Relaxed point defects in Ga4As2S3 (Cmc21)

Each is one defect in a periodic cell, named by the atoms that it adds and removes. Nearby atoms may have rearranged, and its site needn't be the most stable one. Unless it was free, the lattice is the bulk crystal's, which may come from another functional.

Ge in place of one As atom (As15Ga32GeS24, charge +1), loosely relaxed in r2SCAN+rVV10:
72
Lattice="-9.5166 -3.3535 6.3338 9.5166 3.3535 6.3338 -9.5166 10.0604 0" pbc="T T T"
As -3.77 1.145 2.35
As -5.835 4.5 2.347
As -3.781 7.956 2.334
S -0.209 1.164 2.393
S -1.852 4.527 2.441
S -11.313 7.812 2.407
S -7.796 7.853 2.387
Ga -3.7 -1.167 3.104
Ga -5.823 2.179 3.088
Ga -3.803 5.583 3.108
Ga -11.316 5.635 3.222
Ga -7.795 5.648 3.231
Ga -5.901 8.806 3.179
Ga -1.883 2.357 3.263
Ga 1.528 1.808 3.516
S -7.763 -1.191 5.449
As -3.726 -1.101 5.52
As -5.788 2.22 5.516
As 5.83 2.283 5.526
S 0.009 5.459 5.501
As -15.333 5.584 5.509
As -3.75 5.601 5.531
As 3.717 5.574 5.521
S -1.792 2.274 5.574
S -11.326 5.596 5.562
S -7.736 5.612 5.567
S -9.534 8.84 5.567
S 1.786 8.939 5.572
As -5.815 8.967 5.562
S -1.812 8.961 5.571
S 1.744 2.15 5.749
S -9.432 2.188 5.879
Ga -13.269 4.569 6.232
Ga -15.333 7.901 6.209
Ga -7.69 0.92 6.312
Ga -3.71 1.209 6.277
Ga -5.819 4.536 6.262
Ga 5.811 4.593 6.266
Ga -3.733 7.908 6.265
Ga 3.728 7.905 6.251
Ga -5.724 11.285 6.286
Ga -11.276 1.082 6.436
Ga 1.746 4.422 6.379
Ga -1.765 4.459 6.384
Ga -11.301 7.779 6.39
Ga -7.788 7.781 6.407
Ga -1.768 11.134 6.409
Ga 1.748 11.125 6.359
Ge -5.843 -1.831 8.599
S -7.089 0.361 8.613
As -3.563 1.194 8.697
S 0.028 1.246 8.706
As -5.858 4.401 8.688
S 1.759 4.494 8.72
S -1.784 4.553 8.732
S -7.733 7.803 8.737
As -3.756 7.809 8.691
S -11.287 7.865 8.733
S -0.027 7.941 8.734
As -5.742 11.175 8.693
S -9.574 4.588 8.757
Ga -3.673 -1.112 9.438
Ga -3.777 5.488 9.425
Ga -5.808 8.86 9.424
Ga -5.648 2.097 9.452
Ga 1.81 2.296 9.467
Ga -1.659 2.381 9.56
Ga -7.792 5.62 9.565
Ga -11.3 5.708 9.572
S -1.761 2.285 11.91
As -3.711 5.594 11.86
S -9.533 8.84 11.903

Ge in place of one As atom (As35Ga72GeS54, charge -1), relaxed in r2SCAN+rVV10:
162
Lattice="9.5166 10.0604 -6.3338 -9.5166 10.0604 6.3338 9.5166 -3.3535 12.6676" pbc="T T T"
S 7.72 7.818 -3.931
Ga 5.786 8.863 -3.236
Ga 7.746 12.361 -3.103
S 1.798 2.259 -0.803
As 3.717 5.582 -0.808
S 7.711 5.596 -0.765
S 1.807 8.945 -0.769
As 5.804 8.946 -0.811
As 13.232 8.94 -0.822
As 3.716 12.299 -0.813
S 7.707 12.307 -0.759
S 1.8 15.651 -0.77
S 9.523 8.827 -0.746
Ga 5.785 4.533 -0.063
Ga 3.743 7.896 -0.075
Ga 5.779 11.259 -0.07
Ga 3.737 14.615 -0.075
Ga 1.755 4.411 0.073
Ga 7.757 7.769 0.061
Ga 11.299 7.77 0.056
Ga 1.77 11.119 0.06
Ga 1.785 17.833 0.064
Ge 3.713 1.122 2.358
S -0.025 1.251 2.424
S -1.811 4.475 2.402
S 1.77 4.489 2.407
As 5.815 4.456 2.362
S 9.516 4.586 2.424
As 3.72 7.81 2.352
S 7.728 7.836 2.404
S 11.321 7.817 2.405
As 15.321 7.823 2.354
S -0.005 7.936 2.419
S -1.799 11.17 2.394
S 1.804 11.167 2.402
As 5.801 11.17 2.356
S 9.52 11.273 2.43
As 3.723 14.52 2.352
S 7.722 14.512 2.403
S -0.013 14.611 2.434
S 1.804 17.84 2.398
Ga 5.76 2.109 3.066
Ga -3.741 5.514 3.099
Ga 3.731 5.481 3.073
Ga 5.78 8.855 3.09
Ga 13.256 8.863 3.092
Ga -3.73 12.218 3.097
Ga 3.739 12.21 3.093
Ga 5.791 15.571 3.089
Ga 1.803 2.262 3.218
Ga 11.283 5.643 3.226
Ga 7.741 5.653 3.218
Ga -1.768 9 3.234
Ga 1.77 8.986 3.221
Ga 7.755 12.343 3.226
Ga -1.768 15.7 3.228
Ga 1.762 15.685 3.218
As 5.81 2.242 5.509
As -3.72 5.601 5.523
As 3.714 5.581 5.51
As 15.323 5.594 5.524
As 5.802 8.943 5.517
As 13.237 8.945 5.521
As -5.804 8.967 5.508
As -3.728 12.288 5.507
As 3.717 12.297 5.521
As 5.801 15.656 5.519
S 9.515 2.126 5.583
S 1.781 2.244 5.594
S -0.001 5.49 5.601
S 7.714 5.597 5.566
S 11.322 5.591 5.57
S 9.519 8.831 5.593
S -1.811 8.949 5.571
S 1.808 8.946 5.565
S 0 12.179 5.574
S 7.714 12.301 5.571
S 11.318 12.3 5.56
S 1.799 15.647 5.567
Ga 3.733 1.204 6.238
Ga 5.78 4.541 6.257
Ga 13.26 4.552 6.263
Ga -3.757 7.919 6.273
Ga 3.74 7.891 6.25
Ga 15.301 7.908 6.268
Ga -5.801 11.277 6.316
Ga 5.78 11.256 6.258
Ga 13.252 11.26 6.258
Ga 3.737 14.615 6.253
Ga 7.74 1.068 6.393
Ga -1.769 4.423 6.395
Ga 1.764 4.406 6.396
Ga 7.75 7.766 6.393
Ga 11.289 7.768 6.393
Ga -1.775 11.131 6.4
Ga 1.761 11.123 6.389
Ga 7.746 14.48 6.392
As 3.722 1.112 8.675
S 7.721 1.114 8.74
S 11.32 1.12 8.72
S 1.801 4.47 8.743
As 5.8 4.468 8.686
As 13.238 4.468 8.688
S 9.516 4.581 8.75
As -3.73 7.813 8.696
As 3.718 7.819 8.679
S 7.717 7.819 8.736
S 11.309 7.819 8.736
As 15.308 7.824 8.693
S -1.753 11.182 8.738
S 1.811 11.174 8.732
As 5.805 11.174 8.685
As 13.231 11.175 8.685
As 3.719 14.531 8.682
S 7.717 14.527 8.736
S 0.003 7.923 8.76
S 9.514 11.287 8.752
Ga 5.781 2.151 9.425
Ga 13.251 2.153 9.437
Ga 3.737 5.506 9.428
Ga -5.796 8.911 9.401
Ga 5.779 8.859 9.425
Ga 13.246 8.859 9.429
Ga 3.743 12.218 9.423
Ga 5.782 15.573 9.431
Ga 1.775 2.286 9.548
Ga -1.775 9.003 9.54
Ga 7.754 -1.061 9.561
Ga 7.748 5.642 9.559
Ga 11.284 5.64 9.556
Ga 1.765 8.994 9.551
Ga 11.283 12.349 9.558
Ga 7.751 12.353 9.561
As 5.803 8.943 11.849
As 3.721 12.302 11.847
S 7.719 -1.115 11.905
S 9.509 2.132 11.92
As 5.799 2.237 11.852
S 0 5.476 11.916
As 3.719 5.593 11.852
S 7.716 5.592 11.9
S 9.52 8.825 11.917
S -1.807 8.951 11.894
S 1.808 8.952 11.894
S 7.714 12.299 11.903
S 9.523 15.53 11.914
Ga 5.782 4.548 12.595
Ga -3.745 7.915 12.591
Ga 3.739 7.906 12.597
Ga 5.78 11.257 12.596
Ga 7.75 1.064 12.728
Ga 1.768 4.414 12.721
Ga 7.751 7.766 12.726
Ga 1.768 11.13 12.717
Ga 7.759 14.477 12.728
As 5.799 4.472 15.018
As 3.718 7.822 15.017
As 5.796 11.178 15.017
S 1.799 4.461 15.059
S -0.005 7.942 15.065
Ga 3.733 5.504 15.766
Ga 1.763 9.003 15.88

Ge in place of one As atom (As35Ga72GeS54, atomic moments summing to 0.6 μB), relaxed in r2SCAN+rVV10:
162
Lattice="9.5166 10.0604 -6.3338 -9.5166 10.0604 6.3338 9.5166 -3.3535 12.6676" pbc="T T T"
S 7.721 7.824 -3.928
Ga 5.783 8.866 -3.24
Ga 7.736 12.361 -3.105
S 1.793 2.254 -0.804
As 3.706 5.586 -0.813
S 7.71 5.585 -0.762
S 9.509 8.829 -0.752
S 1.8 8.946 -0.769
As 5.798 8.945 -0.814
As 13.237 8.95 -0.798
As 3.713 12.3 -0.815
S 7.708 12.306 -0.761
S 1.799 15.666 -0.763
Ga 5.77 4.536 -0.078
Ga 3.735 7.9 -0.079
Ga 5.778 11.261 -0.074
Ga 3.73 14.617 -0.079
Ga 1.745 4.41 0.063
Ga 7.746 7.762 0.056
Ga 11.277 7.775 0.06
Ga 1.765 11.12 0.059
Ga 1.786 17.848 0.06
Ge 3.706 1.159 2.346
As 3.72 14.528 2.35
S -0.034 1.237 2.43
As 5.774 4.427 2.352
S -1.806 4.476 2.405
S 1.765 4.471 2.409
S 9.515 4.568 2.412
As 3.718 7.809 2.35
S 7.699 7.789 2.399
S 11.309 7.819 2.404
As 15.316 7.824 2.365
S -0.001 7.932 2.411
S -1.791 11.17 2.395
S 1.801 11.169 2.403
As 5.799 11.167 2.353
S 9.514 11.28 2.427
S 7.721 14.521 2.404
S 0.008 14.669 2.405
S 1.839 17.899 2.403
Ga 5.825 2.077 3.108
Ga -3.741 5.512 3.092
Ga 3.708 5.483 3.091
Ga 5.776 8.851 3.097
Ga 13.246 8.861 3.097
Ga -3.725 12.213 3.088
Ga 3.735 12.208 3.096
Ga 5.787 15.558 3.099
Ga 1.771 2.261 3.239
Ga 7.741 5.612 3.224
Ga 11.277 5.64 3.225
Ga -1.763 8.997 3.227
Ga 1.766 8.988 3.222
Ga 7.749 12.345 3.229
Ga -1.769 15.71 3.228
Ga 1.779 15.72 3.224
As 5.806 2.226 5.528
As -3.721 5.594 5.519
As 3.704 5.583 5.52
As 15.32 5.593 5.525
As 5.801 8.941 5.52
As 13.229 8.943 5.523
As -5.791 8.968 5.511
As -3.72 12.286 5.503
As 3.717 12.298 5.521
As 5.797 15.656 5.521
S 9.507 2.122 5.579
S 1.767 2.246 5.605
S -0.004 5.492 5.6
S 7.709 5.58 5.565
S 11.314 5.588 5.567
S 9.517 8.822 5.575
S -1.795 8.945 5.57
S 1.801 8.944 5.566
S 0.004 12.186 5.58
S 7.714 12.301 5.571
S 11.307 12.299 5.573
S 1.801 15.661 5.565
Ga 3.713 1.219 6.266
Ga 5.769 4.55 6.259
Ga 13.254 4.551 6.259
Ga -3.74 7.914 6.255
Ga 3.737 7.9 6.255
Ga 15.297 7.909 6.264
Ga -5.8 11.29 6.299
Ga 5.782 11.257 6.262
Ga 13.245 11.26 6.26
Ga 3.733 14.615 6.259
Ga 7.752 1.053 6.409
Ga -1.77 4.419 6.395
Ga 1.753 4.413 6.414
Ga 7.752 7.761 6.388
Ga 11.281 7.763 6.396
Ga -1.766 11.126 6.391
Ga 1.765 11.119 6.393
Ga 7.751 14.479 6.395
As 3.717 1.117 8.692
S 7.724 1.107 8.749
S 11.315 1.12 8.717
As 5.8 4.461 8.685
As 13.237 4.466 8.686
S 9.517 4.571 8.746
As -3.692 7.818 8.681
As 3.734 7.813 8.682
S 7.725 7.811 8.729
S 11.302 7.816 8.737
As 15.302 7.827 8.69
S -1.734 11.165 8.738
S 1.807 11.164 8.735
As 5.804 11.174 8.687
As 13.227 11.176 8.688
As 3.715 14.529 8.684
S 7.716 14.53 8.736
S 1.792 4.473 8.755
S 0.024 7.91 8.755
S 9.514 11.29 8.754
Ga 5.785 2.147 9.433
Ga 13.249 2.151 9.429
Ga 3.736 5.5 9.434
Ga 5.793 8.858 9.426
Ga 13.237 8.858 9.425
Ga 3.739 12.213 9.424
Ga 5.78 15.567 9.433
Ga -5.73 8.874 9.454
Ga 7.757 -1.068 9.571
Ga 1.764 2.291 9.564
Ga 7.754 5.636 9.557
Ga 11.281 5.638 9.555
Ga -1.736 8.983 9.557
Ga 1.785 8.985 9.556
Ga 7.752 12.356 9.562
Ga 11.28 12.355 9.561
As 3.719 12.3 11.847
S 7.72 -1.118 11.912
S 9.503 2.134 11.918
As 5.795 2.234 11.858
S -0.002 5.481 11.918
As 3.719 5.591 11.857
S 7.72 5.589 11.898
S 9.518 8.832 11.919
S -1.793 8.94 11.904
S 1.805 8.948 11.895
As 5.804 8.942 11.851
S 7.717 12.299 11.904
S 9.522 15.541 11.924
Ga 5.784 4.55 12.594
Ga -3.728 7.912 12.608
Ga 3.738 7.906 12.593
Ga 5.781 11.257 12.593
Ga 7.747 1.061 12.731
Ga 1.763 4.416 12.728
Ga 7.753 7.763 12.724
Ga 1.766 11.126 12.714
Ga 7.757 14.476 12.73
As 5.799 4.473 15.019
As 3.718 7.828 15.015
As 5.801 11.175 15.018
S 1.796 4.469 15.069
S -0.006 7.933 15.066
Ga 3.734 5.512 15.759
Ga 1.758 9.005 15.874
